Relaxed surfaces of BaSr5As2V2O16 (P-1)

Miller indices refer to the conventional cell with roughly a = 5.6 Å, b = 7.5 Å, c = 9.8 Å, alpha = 102.5°, beta = 90.0°, gamma = 67.9°. A slab's termination, or an adsorbate's site, needn't be the most stable one. Unless it was free, the lattice is the bulk crystal's, which may come from another functional.

A (010) slab (4 As, 2 Ba, 32 O, 10 Sr and 4 V atoms), relaxed in r2SCAN:
52
Lattice="5.6426 0 0 0.0059 9.7593 0 0 0 27.8634" pbc="T T F"
Sr 2.826 4.613 8.028
Sr 0.008 0.175 8.148
O 1.969 6.854 8.295
O 2.507 9.592 8.337
O 1.303 2.613 8.398
O 4.264 2.384 8.451
O 5.344 4.881 8.503
O 4.594 7.803 8.745
V 2.924 8.069 9.004
As 5.551 3.306 9.074
O 2.631 4.731 10.358
O 5.582 0.257 10.463
Ba 2.716 1.571 10.539
Sr 0.333 6.487 10.452
O 2.535 8.097 10.677
O 5.596 3.299 10.753
V 2.873 4.855 12.038
As 5.575 0.025 12.129
O 4.225 5.817 12.455
O 0.168 8.161 12.549
O 4.049 0.483 12.699
O 1.17 1.002 12.739
O 3.052 3.278 12.676
O 1.469 5.612 12.679
Sr 2.804 8.009 13.138
Sr 0.024 3.363 13.194
Sr 2.795 1.519 14.669
Sr 0.021 6.632 14.726
O 1.649 3.88 15.124
O 5.409 1.603 15.187
O 4.413 4.399 15.165
O 1.356 9.029 15.185
O 2.657 6.48 15.314
O 4.243 8.824 15.409
As 2.887 4.857 15.734
V 5.588 0.027 15.825
O 2.866 1.583 17.11
O 0.29 6.544 17.187
Ba 0.103 3.311 17.324
O 2.879 4.625 17.401
Sr 2.492 8.154 17.412
O 0.189 0.151 17.505
As 2.911 1.576 18.79
V 5.543 6.572 18.859
O 3.873 6.838 19.118
O 3.118 0.001 19.36
O 4.198 2.498 19.413
O 1.517 2.269 19.465
O 0.318 5.049 19.526
O 0.856 7.787 19.569
Sr 2.811 4.706 19.716
Sr 5.635 0.268 19.835

A (01-1) slab (4 As, 2 Ba, 32 O, 10 Sr and 4 V atoms), relaxed in r2SCAN with the first 20 atoms held:
52
Lattice="5.6426 0 0 -2.8147 10.5649 0 0 0 27.582" pbc="T T F"
O 3.042 3.717 11.751
As 2.829 9.747 12.116
Sr 0 3.294 12.205
Ba 0.006 7.512 12.247
Sr 2.827 1.165 12.29
As 2.826 5.277 12.379
O 5.427 0.742 12.744
O 1.353 5.344 13.214
O 2.833 8.64 13.384
O 4.09 5.631 13.452
O 0.009 10.105 14.13
O 1.53 2.473 14.206
O 4.317 2.738 14.417
O 0.203 7.457 14.944
V 2.824 2.893 15.253
Sr 2.83 7.114 15.312
Sr 0.002 0.703 15.362
Sr 0.002 4.857 15.413
V 0.008 9.078 15.472
O 2.629 4.514 15.78
O 0.618 2.446 7.905
O 1.313 5.815 8.09
O 4.089 5.55 8.332
O -2.517 10.318 8.608
V -0.075 5.962 9.033
V 0.077 1.419 9.082
Sr 2.462 3.778 9.12
Sr 2.799 7.644 9.089
Sr -0.071 10.165 9.262
O -0.202 7.683 9.408
O 4.06 1.709 9.558
O 1.181 1.795 10.381
O 0.216 5.014 10.434
O 1.564 9.428 11.038
O 2.855 6.429 11.154
O -1.311 9.671 11.344
O -1.523 9.236 16.231
O 1.308 9.482 16.51
O 2.816 1.817 16.553
O -0.054 3.203 17.264
O -1.287 6.54 17.277
O 1.475 6.657 17.8
O 0.18 0.533 18.068
Sr 2.892 8.66 18.284
Sr 2.85 0.452 18.506
As -0.086 6.834 18.478
As 0.075 2.172 18.611
Ba 3.011 4.4 18.614
O -0.261 8.473 18.974
O 1.508 2.398 19.439
O 4.29 2.23 19.483
O -0.395 5.722 19.669

A (001) slab (8 As, 4 Ba, 64 O, 20 Sr and 8 V atoms), relaxed in r2SCAN with the first 54 atoms held:
104
Lattice="7.4893 0 0 3.2391 10.4543 0 0 0 34.7741" pbc="T T F"
Ba 3.242 4.371 12.644
Ba 8.606 9.598 12.644
Sr 1.592 0.657 13.634
Sr 6.956 5.884 13.634
O 6.549 1.306 13.803
O 8.391 3.632 13.781
O 4.424 6.534 13.803
O 6.266 8.859 13.781
O 3.816 1.565 14.157
O 5.437 3.809 14.165
O 9.18 6.792 14.157
O 3.312 9.036 14.165
As 5.324 2.173 14.593
As 3.199 7.4 14.593
V 1.197 3.541 15.468
V 6.561 8.769 15.468
O 2.731 4.167 15.801
O 8.095 9.394 15.801
O 1.127 1.901 15.976
O 6.491 7.129 15.976
O 5.519 2.019 16.27
O 7.499 4.456 16.307
O 3.394 7.246 16.27
O 5.374 9.683 16.307
Sr 4.923 5.061 16.45
Sr 10.287 10.288 16.45
Sr 3.243 1.329 17.387
Sr 8.607 6.556 17.387
Sr 6.927 2.824 18.325
Sr 4.802 8.051 18.325
O 0.967 0.638 18.504
O 4.351 3.429 18.467
O 6.331 5.866 18.504
O 9.715 8.656 18.467
O 5.359 0.756 18.798
O 3.234 5.983 18.798
O 1.629 3.718 18.973
O 6.994 8.945 18.973
V 3.164 4.343 19.306
V 8.528 9.57 19.306
As 1.161 0.484 20.181
As 6.525 5.711 20.181
O 2.67 1.093 20.617
O 6.413 4.076 20.609
O 8.034 6.32 20.617
O 4.288 9.303 20.609
O 7.426 1.351 20.971
O 3.459 4.252 20.993
O 5.301 6.578 20.971
O 8.823 9.479 20.993
Sr 4.894 2 21.14
Sr 2.769 7.227 21.14
Ba 1.119 3.514 22.131
Ba 6.483 8.741 22.131
Sr 3.221 7.415 8.552
O 3.184 1.421 9.012
Sr 1.58 3.502 9.011
O 6.534 4.293 9.015
O 8.432 6.719 8.976
Sr 6.902 9.018 9.025
O 4.444 9.472 8.961
O 3.709 4.893 9.114
O 7.505 1.605 9.335
O 5.468 6.941 9.325
O 9.262 9.605 9.281
V 5.325 5.235 9.672
V 10.712 10.423 9.726
As 3.317 1.346 10.678
As 8.596 6.544 10.653
O 8.519 4.927 11.13
O 2.649 7.153 11.051
O 6.399 10.17 11.184
O 4.756 1.91 11.33
O 2.054 2.266 11.376
O 5.471 5.093 11.392
O 3.436 10.286 11.436
O 7.419 7.441 11.475
Sr 6.925 2.852 11.561
Sr 4.884 8.08 11.71
Sr 10.205 10.259 23.064
Sr 4.924 5.033 23.213
O 4.431 0.444 23.299
O 4.163 8.053 23.338
O 6.378 2.791 23.382
O 2.307 5.618 23.398
O 7.094 5.975 23.445
O 3.331 2.957 23.644
O 8.69 8.169 23.59
O 1.711 0.732 23.723
As 3.254 1.341 24.121
As 8.533 6.538 24.097
V 4.377 7.916 25.048
V 6.525 2.65 25.102
O 6.382 0.944 25.449
O 4.345 6.279 25.439
O 5.827 8.734 25.493
O 8.141 2.991 25.66
Sr 8.187 9.321 25.75
O 3.418 1.166 25.798
O 5.316 3.591 25.76
Sr 2.78 4.383 25.763
O 8.666 6.463 25.763
O 3.155 8.867 25.813
Sr 1.139 0.469 26.222

A (010) slab (6 As, 3 Ba, 48 O, 15 Sr and 6 V atoms), relaxed in r2SCAN with the first 30 atoms held:
78
Lattice="5.6426 0 0 0.0059 9.7593 0 0 0 34.6078" pbc="T T F"
Sr 0.002 3.277 13.172
Sr 2.82 8.113 13.219
Sr 0.005 6.528 14.644
Sr 2.817 1.605 14.691
O 5.444 1.575 15.193
O 1.557 3.934 15.176
O 4.294 4.306 15.176
O 2.605 6.492 15.264
O 4.351 8.758 15.284
O 1.495 9.097 15.277
As 2.821 4.891 15.776
V 5.645 9.75 15.821
O 2.814 1.66 17.149
O 5.645 6.453 17.098
Ba 5.641 3.254 17.304
Sr 2.823 8.134 17.304
O 5.638 0.056 17.51
O 2.826 4.848 17.459
As 2.818 1.618 18.832
V 5.643 6.518 18.786
O 3.035 0.016 19.344
O 4.15 7.171 19.331
O 1.295 7.51 19.324
O 1.346 2.203 19.432
O 4.083 2.575 19.432
O 0.196 4.934 19.415
Sr 2.823 4.904 19.917
Sr 5.641 9.74 19.963
Sr 5.638 3.232 21.435
Sr 2.825 8.155 21.389
Sr 2.848 4.646 8.049
Sr 0.026 0.172 8.148
O 1.96 6.874 8.348
O 4.292 2.384 8.434
O 1.331 2.636 8.39
O 2.521 9.606 8.359
O 5.354 4.889 8.541
O 4.598 7.804 8.74
V 2.937 8.086 9.036
As 5.573 3.304 9.073
O 2.648 4.734 10.372
O 5.631 0.225 10.464
Ba 2.743 1.587 10.534
Sr 0.335 6.519 10.472
O 2.584 8.13 10.715
O 5.611 3.243 10.752
As 5.617 0.023 12.133
V 2.855 4.864 12.057
O 4.202 5.824 12.489
O 0.18 8.163 12.573
O 4.119 0.567 12.703
O 1.243 0.96 12.747
O 3.025 3.281 12.686
O 1.425 5.586 12.665
O 4.215 0.923 21.943
O 2.615 3.228 21.922
O 4.397 5.549 21.861
O 1.521 5.942 21.905
O 5.466 8.105 22.035
O 1.437 0.685 22.118
As 0.023 6.486 22.474
V 2.785 1.645 22.551
O 0.029 3.265 23.856
O 3.062 8.138 23.893
Ba 2.897 4.921 24.074
O 0.009 6.283 24.144
Sr 5.311 9.749 24.136
O 2.991 1.774 24.236
As 0.067 3.205 25.535
V 2.709 8.182 25.572
O 1.047 8.464 25.867
O 0.286 1.619 26.067
O 4.308 3.873 26.218
O 1.347 4.125 26.174
O 3.124 6.663 26.249
O 3.686 9.394 26.26
Sr 5.614 6.337 26.46
Sr 2.792 1.863 26.559
